Relaxed surfaces of LaCuSb2 (P4/nmm)

Miller indices refer to the conventional cell with roughly a = 4.5 Å, c = 9.9 Å. A slab's termination, or an adsorbate's site, needn't be the most stable one. Unless it was free, the lattice is the bulk crystal's, which may come from another functional.

A (001) slab (4 Cu, 4 La and 8 Sb atoms), relaxed in r2SCAN:
16
Lattice="4.5528 0 0 0 4.5528 0 0 0 33.6294" pbc="T T F"
Sb 3.415 3.415 7.786
La 1.138 1.138 8.825
Cu 3.415 3.415 10.293
Sb 3.415 1.138 11.739
Sb 1.138 3.415 11.739
Cu 1.138 1.138 13.134
La 3.415 3.415 14.727
Sb 1.138 1.138 15.634
Sb 3.415 3.415 17.996
La 1.138 1.138 18.902
Cu 3.415 3.415 20.495
Sb 3.415 1.138 21.891
Sb 1.138 3.415 21.891
Cu 1.138 1.138 23.336
La 3.415 3.415 24.804
Sb 1.138 1.138 25.844
